Relaxed structures from a DFT study of these cases:
- an O vacancy with added NH near the interface of amorphous Al2O3 on amorphous InGaZnO4
- an O vacancy near the interface of amorphous Al2O3 on amorphous InGaZnO4

They can include metastable forms and reference structures, such as a clean host or a free molecule. Learned potentials proposed many of the starting structures, and made any amorphous part.

A periodic cell (Al52Ga20HIn20NO157Zn20, charge +3, net moment 1 μB), relaxed in r2SCAN:
271
Lattice="11 0 0 0 11 0 0 0 25.6374" pbc="T T T"
Ga 8.277 3.735 0.07
O 7.597 9.453 0.233
O 0.326 9.963 0.241
In 2.595 3.982 0.474
O 5.737 7.163 0.63
Zn 3.497 0.589 0.72
Zn 6.831 0.107 0.807
O 9.017 5.24 1.125
Ga 5.701 5.288 1.097
In 3.633 7.545 1.082
In 9.447 9.147 1.082
O 5.81 3.219 1.177
O 1.464 7.771 1.164
O 3.854 5.403 1.335
In 0.046 6.201 1.276
Zn 0.052 2.963 1.583
O 9.088 3.048 1.623
O 3.365 9.857 1.619
O 0.253 1.045 1.688
O 3.013 2.251 1.668
Zn 1.487 9.682 1.849
O 0.919 4.509 2.26
O 5.787 0.315 2.449
O 8.746 10.662 2.449
Ga 5.826 2.161 2.61
O 9.631 7.547 2.558
O 6.407 5.567 2.88
Zn 8.431 5.868 3.003
Ga 10.336 0.333 3.091
O 4.32 7.73 3.102
Ga 2.846 2.087 3.474
O 0.372 9.769 3.482
In 4.258 9.918 3.532
Zn 8.889 2.937 3.578
O 1.03 6.759 3.713
O 7.217 2.121 3.805
O 4.61 2.734 3.913
Zn 4.964 4.753 3.983
Ga 1.331 4.916 4.033
Ga 10.712 8.022 4.001
O 2.889 0.413 4.172
Zn 2.858 7.171 4.25
In 7.347 10.954 4.16
O 9.373 4.627 4.274
In 6.027 7.364 4.328
O 1.662 3.06 4.437
O 10.115 1.526 4.469
O 6 9.424 4.538
O 3.2 5.252 4.618
O 7.924 6.936 5.024
Zn 1.581 10.241 5.028
O 2.934 8.878 5.125
Ga 5.67 2.48 5.547
O 8.771 10.102 5.455
O 6.152 4.287 5.563
Zn 0.142 2.987 5.695
O 10.644 8.181 5.801
O 6.552 0.954 5.942
O 0.841 4.962 5.948
In 8.31 5.037 5.986
O 5.051 6.867 6.161
In 2.777 4.125 6.448
In 9.75 0.6 6.459
O 4.109 2.401 6.631
In 8.648 8.296 6.609
O 0.805 10.81 6.721
Zn 0.272 6.587 6.767
In 3.85 8.339 6.938
O 9.694 2.682 7.002
Zn 2.696 0.971 7.115
O 1.483 2.575 7.212
Zn 5.67 5.421 7.343
O 4.108 10.443 7.325
O 9.389 6.349 7.409
O 1.731 7.734 7.6
In 6.31 10.859 7.66
O 7.412 4.473 7.797
O 7.014 8.863 7.806
Ga 0.778 9.336 7.859
O 8.406 0.451 8.102
O 4.022 4.571 8.113
In 8.059 2.572 8.49
O 6.055 1.898 8.643
Ga 4.386 2.717 8.577
O 10.076 9.091 8.594
In 0.224 3.077 8.813
Zn 8.525 5.543 9.032
O 3.28 1.199 9.149
O 4.154 8.358 9.066
O 5.91 6.154 9.233
Ga 3.833 10.262 9.234
O 1.904 9.798 9.335
O 10.894 1.171 9.598
O 9.405 3.829 9.613
Zn 2.219 7.685 9.57
In 6.282 8.193 9.654
O 5.655 10.419 9.827
In 9.318 10.917 9.931
O 1.736 3.915 9.961
Zn 1.582 0.522 10.145
Ga 9.956 7.932 10.101
Ga 4.592 5.279 10.168
O 8.291 7.096 10.209
O 0.462 6.956 10.308
O 4.529 3.411 10.393
Zn 6.089 1.297 10.558
O 8.041 1.493 10.568
O 3.146 6.415 10.719
Ga 2.866 2.969 11.155
O 9.756 9.392 11.277
In 1.224 5.379 11.492
In 9.198 2.824 11.649
O 2.162 1.391 11.728
O 3.369 9.374 11.807
O 5.394 5.893 11.907
Zn 7.522 6.264 11.919
Ga 4.195 7.516 11.92
O 5.883 8.444 11.918
O 10.981 3.697 12.072
O 5.218 1.229 12.242
O 8.135 4.516 12.321
Zn 5.008 10.328 12.34
O 2.846 4.242 12.495
O 10.125 1.151 12.818
Ga 0.953 1.262 13.097
Ga 9.799 8.922 13.064
O 8.303 7.732 13.171
Zn 4.377 4.915 13.336
Ga 2.293 9.143 13.321
O 0.56 8.274 13.383
O 3.28 7.355 13.478
O 0.672 5.593 13.568
Ga 5.915 2.059 13.686
Ga 6.69 8.411 13.728
Al 0.054 3.993 13.807
O 7.77 2.221 13.854
O 5.876 3.878 13.921
Al 7.78 4.083 13.992
O 6.24 10.164 14.009
O 1.502 10.75 13.966
O 1.069 2.637 14.298
Al 0.698 6.957 14.59
O 9.48 9.909 14.568
O 9.53 3.941 14.733
In 9.272 1.034 14.792
O 7.444 5.607 14.922
O 3.105 9.223 15.101
O 5.746 7.588 15.2
O 4.137 5.678 15.288
Al 3.666 7.503 15.299
O 5.278 1.434 15.353
O 10.228 7.176 15.528
Al 6.135 10.899 15.605
O 2.001 6.759 15.72
Al 1.923 10.393 15.711
Al 5.835 5.652 15.751
O 3.08 3.38 15.876
Al 8.663 6.431 15.937
Al 9.842 8.905 15.99
Al 1.421 2.534 16.074
Al 2.519 5.058 16.09
O 7.76 0.291 16.207
O 10.472 1.96 16.348
O 0.755 4.297 16.299
O 8.21 8.172 16.337
O 2.166 0.977 16.36
Al 4.588 2.707 16.449
O 0.435 9.605 16.426
Al 10.048 3.743 16.536
O 5.777 4.045 16.665
O 5.532 9.724 16.754
Al 6.515 8.187 16.89
O 8.857 5.02 17.026
O 4.024 7.658 17.288
O 6.651 6.323 17.372
O 7.81 2.656 17.647
Al 7.216 4.37 17.63
O 2.708 10.098 17.701
Al 7.786 0.911 17.843
O 2.69 5.216 17.868
Al 4.22 9.312 17.854
O 4.247 1.88 17.966
O 1.46 2.562 18.128
Al 0.971 9.482 18.148
Al 2.578 0.986 18.19
H 8.698 2.844 18.161
Al 2.857 6.872 18.374
O 9.991 3.32 18.487
Al 1.378 4.305 18.642
O 1.394 7.808 18.551
O 6.373 0.372 18.71
O 9.306 0.658 18.71
Al 10.845 1.741 18.722
O 6.806 8.511 18.674
O 10.228 8.956 18.681
O 0.855 0.164 18.855
O 0.107 5.519 18.924
Al 7.229 6.849 19.122
O 8.948 6.659 19.329
Al 10.738 7.27 19.284
N 7.511 4.525 19.449
Al 9.455 4.862 19.401
Al 5.039 1.403 19.52
O 4.576 9.265 19.644
Al 9.489 10.192 19.7
O 3.32 0.749 19.932
Al 6.373 9.891 19.86
O 3.535 6.703 19.998
O 6.022 6.348 20.319
O 1.998 4.205 20.353
O 0.435 1.903 20.497
O 5.902 2.711 20.476
O 7.996 10.14 20.558
Al 0.974 0.167 20.752
Al 6.146 4.567 20.802
Al 4.898 7.702 20.779
O 1.997 9.668 20.827
O 5.563 0.251 20.984
O 0.131 7.341 21.008
Al 3.716 10.287 21.039
O 9.805 4.624 21.139
Al 3.02 5.447 21.117
O 10.435 10.358 21.127
Al 1.361 2.98 21.492
O 6.267 8.694 21.466
O 4.436 4.536 21.685
Al 6.526 1.6 21.777
Al 1.641 8.124 21.787
Al 0.159 5.722 21.937
O 3.679 8.371 21.984
O 8.203 2.171 22.235
O 1.947 6.316 22.194
Al 7.638 9.524 22.174
O 7.164 4.755 22.337
Al 8.746 3.918 22.367
O 2.757 2.375 22.451
O 1.025 0.408 22.565
O 0.674 4.028 22.685
O 3.854 10.874 22.841
Al 4.171 3.294 22.921
Al 10.632 10.191 22.899
O 9.103 9.013 23.02
O 7.098 0.036 23.135
O 5.595 2.245 23.169
Al 2.478 0.842 23.336
O 10.153 5.998 23.345
O 0.771 8.803 23.302
O 5.082 6.508 23.498
Al 4.179 7.964 23.622
Al 6.595 5.752 23.691
Al 8.427 1.27 23.794
Al 5.356 10.842 23.788
Al 9.386 7.442 23.854
O 9.277 3.681 24.099
O 9.946 0.439 24.172
O 7.66 7.106 24.204
O 5.433 9.126 24.245
Al 0.039 4.143 24.3
O 4.077 3.447 24.68
O 2.88 8.091 24.774
O 2.12 0.662 25.004
Al 1.09 8.415 25.05
Al 5.691 2.593 25.07
O 6.668 4.616 25.096
O 7.519 1.945 25.188
Al 6.614 8.184 25.181
O 5.209 0.772 25.313
O 0.441 2.666 25.287
O 1.044 5.201 25.308
O 10.285 7.702 25.369
Al 0.383 0.822 25.462

A periodic cell (Al52Ga20HIn20NO157Zn20, charge +4), relaxed in r2SCAN:
271
Lattice="11 0 0 0 11 0 0 0 25.6374" pbc="T T T"
Ga 8.27 3.742 0.283
O 7.561 9.476 0.275
O 0.269 9.904 0.268
In 2.575 3.952 0.528
Zn 6.928 0.239 0.734
Zn 3.538 0.54 0.709
O 5.668 7.168 0.662
Ga 5.679 5.288 1.109
O 8.945 5.305 1.113
In 3.553 7.504 1.139
In 9.403 9.093 1.085
O 5.839 3.237 1.194
In 10.942 6.14 1.212
O 1.376 7.717 1.195
O 3.83 5.372 1.391
O 9.109 2.76 1.644
O 3.335 9.821 1.647
O 3.076 2.205 1.681
Zn 0.034 2.882 1.683
O 0.392 0.958 1.767
Zn 1.457 9.651 1.872
O 0.905 4.49 2.24
O 5.817 0.314 2.412
O 8.762 10.644 2.459
Ga 5.776 2.148 2.604
O 9.625 7.537 2.569
O 6.385 5.57 2.898
Zn 8.424 5.835 2.964
Ga 10.343 0.301 3.107
O 4.291 7.699 3.138
Ga 2.835 2.047 3.477
Zn 8.852 2.892 3.545
O 0.374 9.736 3.523
In 4.263 9.905 3.53
O 1.035 6.741 3.789
O 7.14 2.159 3.859
O 4.582 2.739 3.921
Zn 4.936 4.741 3.965
Ga 1.312 4.895 4.024
Ga 10.704 8 4.01
In 7.344 10.945 4.133
O 2.921 0.402 4.235
O 9.366 4.587 4.239
Zn 2.856 7.148 4.31
In 6.04 7.347 4.315
O 1.629 3.036 4.398
O 10.095 1.501 4.48
O 6.007 9.405 4.513
O 3.182 5.227 4.625
O 7.932 6.923 5.03
Zn 1.586 10.222 5.036
O 2.944 8.865 5.143
O 8.76 10.076 5.442
Ga 5.708 2.462 5.508
O 6.147 4.296 5.572
Zn 0.144 2.944 5.678
O 10.64 8.165 5.821
O 6.56 0.921 5.94
O 0.83 4.924 5.962
In 8.343 5.028 5.957
O 5.049 6.857 6.149
In 9.747 0.568 6.446
In 2.78 4.106 6.446
O 4.141 2.401 6.62
In 8.641 8.285 6.603
O 0.8 10.796 6.722
Zn 0.288 6.57 6.758
O 9.717 2.659 7.008
In 3.873 8.334 6.951
Zn 2.735 0.959 7.08
O 1.502 2.539 7.187
Zn 5.688 5.404 7.302
O 4.115 10.435 7.329
O 9.397 6.331 7.404
O 1.745 7.725 7.599
In 6.317 10.854 7.664
O 7.432 4.462 7.765
O 7.013 8.856 7.803
Ga 0.784 9.323 7.853
O 8.419 0.432 8.097
O 4.038 4.575 8.098
In 8.082 2.554 8.473
O 6.078 1.902 8.628
Ga 4.405 2.715 8.555
O 10.085 9.081 8.595
In 0.241 3.072 8.784
Zn 8.512 5.54 9.01
O 3.293 1.206 9.145
O 4.171 8.366 9.079
O 5.935 6.152 9.168
Ga 3.838 10.275 9.24
O 1.909 9.801 9.332
O 10.889 1.201 9.645
O 9.409 3.836 9.587
Zn 2.231 7.693 9.563
In 6.303 8.193 9.651
O 5.659 10.439 9.828
O 1.759 3.909 9.924
In 9.332 10.906 9.919
Zn 1.587 0.532 10.136
Ga 4.617 5.283 10.127
Ga 9.975 7.924 10.098
O 8.31 7.084 10.198
O 0.488 6.96 10.309
O 4.562 3.416 10.367
Zn 6.1 1.329 10.544
O 8.055 1.487 10.561
O 3.178 6.426 10.691
Ga 2.897 2.969 11.129
O 9.774 9.389 11.27
In 1.275 5.379 11.468
In 9.234 2.822 11.601
O 2.181 1.4 11.721
O 3.398 9.392 11.796
O 5.438 5.919 11.852
Zn 7.539 6.256 11.903
Ga 4.226 7.538 11.884
O 5.908 8.476 11.877
O 0.011 3.703 12.031
O 5.235 1.283 12.233
O 8.178 4.512 12.303
Zn 5.033 10.372 12.311
O 2.864 4.242 12.458
O 10.15 1.187 12.83
Ga 0.985 1.3 13.1
Ga 9.82 8.918 13.051
O 8.326 7.731 13.151
Zn 4.377 4.96 13.279
Ga 2.311 9.159 13.294
O 3.316 7.341 13.445
O 0.589 8.287 13.371
O 0.703 5.596 13.557
Ga 5.928 2.127 13.67
Ga 6.713 8.437 13.669
Al 0.071 4.003 13.754
O 7.78 2.26 13.875
O 5.895 3.96 13.941
O 1.52 10.768 13.947
Al 7.837 4.102 13.975
O 6.283 10.194 13.962
O 1.078 2.676 14.318
Al 0.742 6.966 14.568
O 9.483 9.903 14.557
O 9.583 3.98 14.734
In 9.287 1.036 14.776
O 7.505 5.618 14.905
O 5.766 7.597 15.12
O 3.115 9.217 15.07
O 5.278 1.451 15.305
O 4.16 5.683 15.291
Al 3.71 7.507 15.26
O 10.269 7.183 15.51
Al 6.154 10.928 15.556
Al 5.868 5.562 15.657
O 2.037 6.767 15.709
Al 1.956 10.412 15.678
O 3.101 3.401 15.884
Al 8.717 6.426 15.914
Al 9.861 8.901 15.969
Al 1.45 2.546 16.086
Al 2.569 5.081 16.105
O 7.768 0.339 16.184
O 2.202 0.992 16.332
O 10.474 1.964 16.346
Al 4.613 2.705 16.422
O 0.785 4.306 16.442
O 8.235 8.144 16.361
O 0.448 9.63 16.411
Al 10.065 3.738 16.522
O 5.849 3.995 16.64
O 5.545 9.742 16.684
Al 6.493 8.181 16.797
O 8.87 5.018 17.031
O 6.552 6.297 17.305
O 4.095 7.68 17.286
Al 7.251 4.387 17.635
O 2.762 10.14 17.67
Al 7.805 0.892 17.84
O 7.82 2.664 17.772
Al 4.275 9.346 17.849
O 4.306 1.9 17.944
O 2.689 5.239 17.893
O 1.507 2.536 18.126
Al 1.034 9.535 18.097
Al 2.638 1.024 18.171
H 8.667 2.817 18.28
Al 2.946 6.883 18.369
O 10.131 3.345 18.481
Al 1.272 4.327 18.525
O 1.528 7.89 18.495
O 6.689 8.493 18.622
O 6.381 0.352 18.678
O 9.333 0.62 18.691
Al 10.89 1.709 18.712
O 10.248 8.865 18.703
O 10.999 5.67 18.82
O 0.868 0.139 18.863
Al 6.814 6.807 19.039
Al 0.046 7.357 19.291
Al 9.538 4.783 19.391
Al 5.103 1.466 19.511
N 7.582 4.726 19.468
O 8.351 6.167 19.509
O 4.532 9.302 19.671
Al 9.497 10.147 19.698
O 3.338 0.839 19.901
Al 6.343 9.896 19.861
O 3.377 6.779 20.064
O 1.826 4.28 20.33
O 5.772 6.338 20.34
O 0.422 1.874 20.488
O 5.992 2.783 20.456
O 7.987 10.062 20.514
Al 0.952 0.151 20.775
O 5.569 0.327 20.935
Al 6.121 4.606 20.873
Al 4.775 7.754 20.862
O 2.037 9.704 20.859
O 0.162 7.338 21.015
Al 3.731 10.436 20.999
O 9.9 4.575 21.078
Al 2.932 5.449 21.127
O 10.425 10.325 21.133
Al 1.296 2.994 21.477
O 6.197 8.723 21.474
O 4.354 4.529 21.676
Al 6.585 1.64 21.849
Al 1.686 8.144 21.859
Al 0.134 5.704 21.969
O 3.594 8.308 22.099
Al 7.586 9.577 22.179
O 8.239 2.333 22.279
O 1.878 6.276 22.28
O 7.171 4.871 22.354
O 2.695 2.398 22.468
Al 8.832 4.174 22.458
O 0.994 0.412 22.576
O 0.592 3.985 22.734
O 3.863 10.919 22.8
Al 4.114 3.321 22.949
Al 10.592 10.207 22.927
O 7.004 0.083 23.043
O 9.052 9.041 23.031
O 9.786 5.917 23.142
O 5.596 2.369 23.159
Al 2.459 0.833 23.339
O 0.741 8.806 23.316
O 5.007 6.455 23.579
Al 4.134 7.926 23.715
Al 6.556 5.773 23.753
Al 9.271 7.437 23.821
Al 5.35 10.835 23.782
Al 8.682 1.677 23.888
O 9.987 0.507 24.219
O 9.325 3.521 24.213
O 7.57 7.157 24.249
O 5.367 9.128 24.29
Al 0.112 3.915 24.388
O 4.038 3.455 24.712
O 2.817 8.049 24.835
O 2.142 0.527 25.002
Al 5.696 2.635 25.052
O 6.674 4.607 25.117
Al 1.033 8.378 25.066
O 7.509 1.962 25.222
Al 6.555 8.226 25.249
O 5.204 0.806 25.28
O 0.982 5.144 25.278
O 10.254 7.645 25.289
O 0.58 2.56 25.393
Al 0.435 0.732 25.531

A periodic cell (Al52Ga20HIn20NO157Zn20, charge +2), relaxed in r2SCAN:
271
Lattice="11 0 0 0 11 0 0 0 25.6374" pbc="T T T"
Ga 8.27 3.745 0.34
O 7.564 9.488 0.262
O 0.263 9.914 0.251
In 2.552 3.951 0.527
O 5.625 7.165 0.574
Zn 6.96 0.268 0.741
Zn 3.547 0.546 0.709
Ga 5.669 5.302 1.087
O 8.922 5.34 1.082
In 3.534 7.509 1.134
In 9.402 9.094 1.087
O 5.861 3.25 1.189
In 10.918 6.141 1.209
O 1.363 7.725 1.172
O 3.818 5.377 1.359
O 9.085 2.668 1.623
O 3.322 9.825 1.626
O 3.09 2.213 1.666
Zn 10.989 2.892 1.692
O 0.405 0.963 1.765
Zn 1.446 9.665 1.867
O 0.908 4.491 2.211
O 5.8 0.312 2.381
O 8.752 10.636 2.448
Ga 5.761 2.145 2.59
O 9.625 7.546 2.559
O 6.374 5.605 2.856
Zn 8.413 5.833 2.946
Ga 10.328 0.316 3.091
O 4.282 7.716 3.113
Ga 2.828 2.054 3.463
Zn 8.835 2.911 3.52
O 0.362 9.746 3.508
In 4.241 9.906 3.521
O 7.135 2.137 3.831
O 1.038 6.743 3.75
O 4.574 2.731 3.906
Zn 4.953 4.743 3.959
Ga 1.32 4.902 4.003
Ga 10.711 7.999 4
In 7.337 10.957 4.136
O 2.895 0.402 4.207
O 9.349 4.595 4.242
Zn 2.861 7.15 4.322
In 6.023 7.362 4.302
O 1.602 3.037 4.359
O 10.08 1.499 4.471
O 5.992 9.425 4.5
O 3.185 5.22 4.601
O 7.917 6.945 5.006
Zn 1.566 10.226 5.039
O 2.935 8.88 5.144
O 8.748 10.078 5.438
Ga 5.729 2.489 5.496
O 6.161 4.305 5.509
Zn 0.137 2.963 5.661
O 10.647 8.176 5.803
O 0.84 4.934 5.942
In 8.284 5.041 5.946
O 6.588 0.952 5.952
O 5.029 6.881 6.121
In 9.744 0.567 6.435
In 2.792 4.12 6.435
O 4.161 2.415 6.607
In 8.641 8.282 6.59
Zn 0.272 6.572 6.748
O 0.789 10.796 6.728
In 3.876 8.358 6.944
O 9.749 2.638 7.017
Zn 2.761 0.981 7.071
O 1.519 2.541 7.16
Zn 5.662 5.433 7.311
O 4.13 10.467 7.321
O 9.38 6.354 7.385
O 1.74 7.728 7.604
In 6.327 10.885 7.677
O 7.425 4.444 7.756
O 7.028 8.888 7.81
Ga 0.793 9.328 7.862
O 8.43 0.446 8.104
O 4.026 4.584 8.086
In 8.091 2.577 8.458
Ga 4.419 2.749 8.548
O 6.084 1.915 8.638
O 10.102 9.092 8.622
In 0.26 3.07 8.762
Zn 8.495 5.552 8.993
O 3.304 1.236 9.149
O 4.187 8.396 9.058
O 5.966 6.172 9.194
Ga 3.851 10.297 9.23
O 1.926 9.823 9.329
O 9.439 3.846 9.574
Zn 2.251 7.688 9.561
In 6.305 8.196 9.643
O 10.886 1.231 9.702
O 1.769 3.901 9.916
O 5.652 10.475 9.864
In 9.339 10.907 9.919
Zn 1.597 0.549 10.134
Ga 9.992 7.92 10.117
Ga 4.68 5.312 10.176
O 8.329 7.091 10.212
O 4.588 3.439 10.37
O 0.51 6.971 10.352
Zn 6.105 1.38 10.562
O 8.065 1.49 10.574
O 3.212 6.438 10.7
Ga 2.914 2.974 11.126
O 9.793 9.399 11.287
In 9.285 2.838 11.548
In 1.315 5.37 11.476
O 2.199 1.394 11.729
O 3.405 9.398 11.824
O 5.459 5.955 11.9
Zn 7.532 6.239 11.888
Ga 4.244 7.55 11.897
O 5.914 8.515 11.873
O 0.042 3.699 12.046
O 5.249 1.333 12.268
O 8.178 4.484 12.3
Zn 5.055 10.406 12.272
O 2.842 4.206 12.472
O 10.155 1.205 12.855
Ga 0.998 1.3 13.101
Ga 9.819 8.912 13.06
O 8.33 7.728 13.161
Zn 4.329 4.988 13.262
Ga 2.317 9.144 13.307
O 0.585 8.283 13.412
O 3.313 7.33 13.453
O 0.715 5.588 13.59
Ga 6.708 8.443 13.649
Ga 5.914 2.167 13.723
Al 0.111 3.984 13.761
O 7.758 2.274 13.953
O 5.878 4.014 14.036
Al 7.902 4.092 13.976
O 6.305 10.209 13.954
O 1.524 10.762 13.955
O 1.08 2.648 14.356
Al 0.741 6.955 14.6
O 9.489 9.903 14.571
O 9.621 3.951 14.747
In 9.293 1.039 14.785
O 7.545 5.593 14.914
O 5.758 7.598 15.082
O 3.11 9.199 15.092
O 5.265 1.431 15.333
O 4.159 5.669 15.32
Al 3.732 7.489 15.258
Al 5.869 5.364 15.535
O 10.267 7.169 15.55
Al 6.163 10.912 15.553
O 2.046 6.758 15.733
Al 1.95 10.398 15.677
O 3.106 3.384 15.923
Al 8.702 6.425 15.955
Al 9.854 8.892 15.977
Al 1.462 2.526 16.112
Al 2.583 5.073 16.127
O 7.77 0.334 16.194
O 2.206 0.967 16.357
O 10.48 1.945 16.401
O 8.222 8.141 16.372
O 0.449 9.617 16.426
Al 4.598 2.658 16.466
Al 10.078 3.726 16.536
O 0.797 4.293 16.48
O 5.84 3.933 16.683
O 5.545 9.723 16.673
Al 6.457 8.125 16.764
O 8.882 4.998 17.049
O 6.577 6.25 17.285
O 4.123 7.663 17.306
Al 7.247 4.387 17.64
O 2.773 10.116 17.703
Al 7.794 0.881 17.849
O 7.82 2.655 17.795
O 2.695 5.23 17.919
Al 4.295 9.333 17.86
O 4.289 1.861 17.985
O 1.518 2.52 18.143
Al 1.047 9.518 18.109
Al 2.628 0.99 18.202
H 8.66 2.805 18.307
Al 2.965 6.874 18.387
O 10.145 3.344 18.499
Al 1.261 4.317 18.524
O 1.536 7.869 18.501
O 6.665 8.467 18.606
O 6.372 0.327 18.682
O 9.325 0.608 18.698
Al 10.884 1.698 18.685
O 10.257 8.857 18.716
O 10.992 5.667 18.822
O 0.863 0.132 18.856
Al 6.803 6.784 19.017
Al 0.05 7.348 19.294
Al 9.534 4.778 19.395
Al 5.092 1.423 19.544
N 7.585 4.709 19.475
O 8.338 6.157 19.521
O 4.533 9.276 19.683
Al 9.496 10.139 19.7
O 3.321 0.794 19.942
Al 6.337 9.863 19.862
O 3.375 6.774 20.093
O 1.807 4.281 20.337
O 5.763 6.306 20.316
O 0.413 1.869 20.48
O 5.993 2.756 20.457
O 7.984 10.031 20.506
Al 0.948 0.151 20.768
O 1.99 9.676 20.831
O 5.581 0.298 20.946
Al 6.117 4.582 20.867
Al 4.793 7.711 20.906
O 0.152 7.327 21.018
Al 3.703 10.357 21.027
O 9.897 4.571 21.083
Al 2.925 5.434 21.137
O 10.41 10.342 21.138
Al 1.276 2.99 21.477
O 6.214 8.69 21.475
O 4.344 4.495 21.656
Al 6.593 1.622 21.853
Al 1.668 8.142 21.855
Al 0.13 5.701 21.974
O 3.59 8.388 22.079
Al 7.583 9.571 22.18
O 8.239 2.335 22.279
O 7.162 4.868 22.345
O 1.881 6.285 22.283
O 2.678 2.401 22.466
Al 8.823 4.183 22.464
O 1 0.405 22.566
O 0.59 3.992 22.736
O 3.855 10.93 22.804
Al 4.108 3.304 22.942
Al 10.588 10.217 22.93
O 7.004 0.076 23.035
O 9.053 9.046 23.03
O 5.588 2.351 23.148
O 9.774 5.923 23.134
Al 2.454 0.839 23.34
O 0.736 8.812 23.307
O 5.012 6.511 23.396
Al 6.527 5.792 23.727
Al 4.134 7.96 23.697
Al 9.258 7.44 23.822
Al 5.349 10.865 23.781
Al 8.698 1.711 23.898
O 9.993 0.527 24.211
O 9.324 3.529 24.208
O 7.55 7.173 24.223
O 5.364 9.153 24.277
Al 0.103 3.927 24.392
O 4.032 3.466 24.698
O 2.812 8.047 24.811
O 2.14 0.54 25.001
Al 5.703 2.66 25.046
O 6.638 4.614 25.082
Al 1.025 8.381 25.06
O 7.498 1.973 25.2
Al 6.551 8.249 25.235
O 5.202 0.827 25.275
O 0.971 5.166 25.26
O 10.246 7.658 25.275
O 0.585 2.575 25.393
Al 0.438 0.747 25.542
